Relaxed structures from a DFT study of the gas-phase oxygen transfer Ir(acac) + N2O → IrO(acac) + N2; acac: acetylacetonate

They can include metastable forms and fragments. Learned potentials proposed many of the starting structures.

A free molecule (5 C, 7 H, 1 Ir and 3 O atoms, triplet), relaxed in ωB97X-D3(BJ):
16
pbc="F F F"
Ir 1.969 -1.761 0.642
C -0.79 1.134 2.252
H -0.033 1.742 2.771
H -1.565 1.791 1.836
H -1.239 0.46 2.997
C -0.114 0.311 1.189
O 0.796 -0.477 1.624
C -0.484 0.431 -0.157
H -1.274 1.136 -0.414
C 0.109 -0.306 -1.19
C -0.333 -0.129 -2.617
H -1.136 0.612 -2.713
H -0.678 -1.098 -3.009
H 0.53 0.183 -3.225
O 1.044 -1.164 -1.025
O 3.196 -2.864 1.039

A free molecule (5 C, 7 H, 1 Ir and 3 O atoms, singlet), relaxed in ωB97X-D3(BJ):
16
pbc="F F F"
Ir 1.623 2.175 0.132
C -1.41 0.241 -2.216
H -2.135 1.068 -2.257
H -1.944 -0.717 -2.178
H -0.806 0.289 -3.136
C -0.508 0.434 -1.029
O 0.115 1.556 -1.011
C -0.399 -0.544 -0.036
H -0.977 -1.461 -0.136
C 0.395 -0.369 1.101
C 0.453 -1.415 2.179
H 0.146 -0.964 3.135
H -0.189 -2.276 1.955
H 1.495 -1.752 2.295
O 1.108 0.674 1.332
O 3.032 3.06 -0.131

The reactants' complex (5 C, 7 H, 1 Ir, 2 N and 3 O atoms, singlet), relaxed in ωB97X-D3(BJ):
18
pbc="F F F"
Ir 1.546 1.236 -0.666
C -2.423 0.484 0.492
H -2.943 -0.424 0.821
H -2.498 1.252 1.278
H -2.917 0.883 -0.407
C -0.969 0.225 0.188
O -0.342 1.274 -0.205
C -0.437 -1.062 0.347
H -1.125 -1.833 0.694
C 0.891 -1.457 0.107
C 1.31 -2.888 0.328
H 2.119 -2.917 1.074
H 0.477 -3.516 0.67
H 1.714 -3.296 -0.611
O 1.819 -0.682 -0.3
N 1.401 3.129 -1.056
N 1.257 4.215 -1.264
O 1.12 5.377 -1.49
